Relaxed structures from a DFT study of CHCHC adsorbed on Mo(110)

They can include metastable forms and reference structures, such as a clean host or a free molecule. Learned potentials proposed many of the starting structures, and made any amorphous part.

A slab (C3H2Mo64), relaxed in rev-vdW-DF2 with the first 32 atoms held:
69
Lattice="10.9074 0 0 -3.6358 10.2836 0 0 0 22.5" pbc="T T F"
Mo 0 0 6
Mo 2.727 0 6
Mo 5.454 0 6
Mo 8.181 0 6
Mo -0.909 2.571 6
Mo 1.818 2.571 6
Mo 4.545 2.571 6
Mo 7.272 2.571 6
Mo -1.818 5.142 6
Mo 0.909 5.142 6
Mo 3.636 5.142 6
Mo 6.363 5.142 6
Mo -2.727 7.713 6
Mo 0 7.713 6
Mo 2.727 7.713 6
Mo 5.454 7.713 6
Mo 0.909 1.285 8.226
Mo 3.636 1.285 8.226
Mo 6.363 1.285 8.226
Mo 9.089 1.285 8.226
Mo 0 3.856 8.226
Mo 2.727 3.856 8.226
Mo 5.454 3.856 8.226
Mo 8.181 3.856 8.226
Mo -0.909 6.427 8.226
Mo 1.818 6.427 8.226
Mo 4.545 6.427 8.226
Mo 7.272 6.427 8.226
Mo -1.818 8.998 8.226
Mo 0.909 8.998 8.226
Mo 3.636 8.998 8.226
Mo 6.363 8.998 8.226
Mo 1.802 2.541 10.444
Mo 5.485 7.758 10.404
Mo 0.001 0.005 10.458
Mo 8.171 0.013 10.456
Mo 4.521 2.578 10.501
Mo 7.243 2.59 10.483
Mo 9.983 2.575 10.46
Mo -1.817 5.146 10.457
Mo 0.92 5.131 10.471
Mo 3.65 5.128 10.461
Mo 6.366 5.167 10.456
Mo -2.71 7.712 10.463
Mo 0.022 7.694 10.471
Mo 2.744 7.702 10.479
Mo -0.903 10.254 10.45
Mo 1.814 10.277 10.463
Mo 0.866 1.247 12.589
Mo 6.423 1.244 12.606
Mo 3.661 1.251 12.642
Mo 9.078 1.291 12.614
Mo -0.06 3.842 12.608
Mo 8.122 3.856 12.61
Mo -0.874 6.409 12.595
Mo 1.891 6.36 12.647
Mo 7.289 6.423 12.602
Mo 4.652 6.563 12.599
Mo -1.795 8.998 12.596
Mo 0.93 8.991 12.6
Mo 3.627 9.039 12.61
Mo 6.378 9.005 12.577
Mo 2.546 3.731 12.673
Mo 5.395 3.842 12.759
C 3.744 5.129 13.724
C 3.945 2.726 14.201
C 3.993 4.077 14.676
H 4.028 1.946 14.984
H 4.162 4.287 15.742

A slab (C3H2Mo64), relaxed in rev-vdW-DF2 with the first 32 atoms held:
69
Lattice="10.9074 0 0 -3.6358 10.2836 0 0 0 22.5" pbc="T T F"
Mo 0 0 6
Mo 2.727 0 6
Mo 5.454 0 6
Mo 8.181 0 6
Mo -0.909 2.571 6
Mo 1.818 2.571 6
Mo 4.545 2.571 6
Mo 7.272 2.571 6
Mo -1.818 5.142 6
Mo 0.909 5.142 6
Mo 3.636 5.142 6
Mo 6.363 5.142 6
Mo -2.727 7.713 6
Mo 0 7.713 6
Mo 2.727 7.713 6
Mo 5.454 7.713 6
Mo 0.909 1.285 8.226
Mo 3.636 1.285 8.226
Mo 6.363 1.285 8.226
Mo 9.089 1.285 8.226
Mo 0 3.856 8.226
Mo 2.727 3.856 8.226
Mo 5.454 3.856 8.226
Mo 8.181 3.856 8.226
Mo -0.909 6.427 8.226
Mo 1.818 6.427 8.226
Mo 4.545 6.427 8.226
Mo 7.272 6.427 8.226
Mo -1.818 8.998 8.226
Mo 0.909 8.998 8.226
Mo 3.636 8.998 8.226
Mo 6.363 8.998 8.226
Mo -1.817 5.148 10.444
Mo 6.377 5.152 10.443
Mo 5.481 7.719 10.448
Mo 5.447 -0.001 10.472
Mo 1.813 2.544 10.453
Mo 4.531 2.573 10.494
Mo 7.271 2.572 10.458
Mo 9.993 2.566 10.455
Mo 0.891 5.148 10.452
Mo 3.646 5.143 10.48
Mo -2.715 7.715 10.462
Mo 0.002 7.717 10.46
Mo 2.739 7.704 10.485
Mo -0.899 10.273 10.46
Mo 4.541 10.278 10.46
Mo 7.27 10.275 10.467
Mo 0.912 1.249 12.581
Mo 6.438 1.239 12.604
Mo 9.1 1.273 12.606
Mo 2.558 3.823 12.608
Mo 8.165 3.85 12.615
Mo -0.055 3.851 12.579
Mo -0.901 6.431 12.609
Mo 7.308 6.414 12.594
Mo -1.788 9.02 12.61
Mo 0.905 9.046 12.61
Mo 3.635 8.988 12.596
Mo 6.353 8.963 12.586
Mo 3.674 1.369 12.694
Mo 5.564 3.831 12.679
Mo 4.547 6.37 12.665
Mo 1.76 6.461 12.706
C 3.097 5.468 13.893
C 4.077 3.106 14.09
C 4.107 4.571 14.456
H 4.191 2.448 14.97
H 4.517 4.799 15.45

A slab (C3H2Mo64), relaxed in rev-vdW-DF2 with the first 32 atoms held:
69
Lattice="10.9074 0 0 -3.6358 10.2836 0 0 0 22.5" pbc="T T F"
Mo 0 0 6
Mo 2.727 0 6
Mo 5.454 0 6
Mo 8.181 0 6
Mo -0.909 2.571 6
Mo 1.818 2.571 6
Mo 4.545 2.571 6
Mo 7.272 2.571 6
Mo -1.818 5.142 6
Mo 0.909 5.142 6
Mo 3.636 5.142 6
Mo 6.363 5.142 6
Mo -2.727 7.713 6
Mo 0 7.713 6
Mo 2.727 7.713 6
Mo 5.454 7.713 6
Mo 0.909 1.285 8.226
Mo 3.636 1.285 8.226
Mo 6.363 1.285 8.226
Mo 9.089 1.285 8.226
Mo 0 3.856 8.226
Mo 2.727 3.856 8.226
Mo 5.454 3.856 8.226
Mo 8.181 3.856 8.226
Mo -0.909 6.427 8.226
Mo 1.818 6.427 8.226
Mo 4.545 6.427 8.226
Mo 7.272 6.427 8.226
Mo -1.818 8.998 8.226
Mo 0.909 8.998 8.226
Mo 3.636 8.998 8.226
Mo 6.363 8.998 8.226
Mo 7.281 2.595 10.434
Mo -0.024 7.697 10.447
Mo 8.178 -0.001 10.469
Mo 1.82 2.563 10.462
Mo 4.553 2.569 10.479
Mo 9.998 2.568 10.458
Mo 0.906 5.138 10.46
Mo 3.637 5.142 10.456
Mo 6.352 5.147 10.466
Mo 9.086 5.141 10.469
Mo 2.716 7.714 10.477
Mo 5.45 7.71 10.457
Mo 8.169 7.705 10.465
Mo -0.922 10.264 10.454
Mo 1.801 10.277 10.479
Mo 7.269 10.281 10.455
Mo 0.901 1.284 12.614
Mo 6.426 1.285 12.623
Mo 9.101 1.293 12.595
Mo -0.01 3.866 12.602
Mo 2.683 3.876 12.603
Mo 5.411 3.853 12.634
Mo 8.197 3.854 12.58
Mo 1.814 6.419 12.582
Mo 4.545 6.396 12.619
Mo 7.256 6.425 12.601
Mo -0.915 6.459 12.593
Mo -1.797 9.023 12.599
Mo 6.35 8.996 12.606
Mo 3.555 1.364 12.679
Mo 3.706 8.923 12.684
Mo 0.914 9.033 12.672
C 2.291 9.926 13.939
C 4.982 1.885 14.254
C 5.777 0.8 14.765
H 4.966 2.783 14.907
H 6.369 0.922 15.685
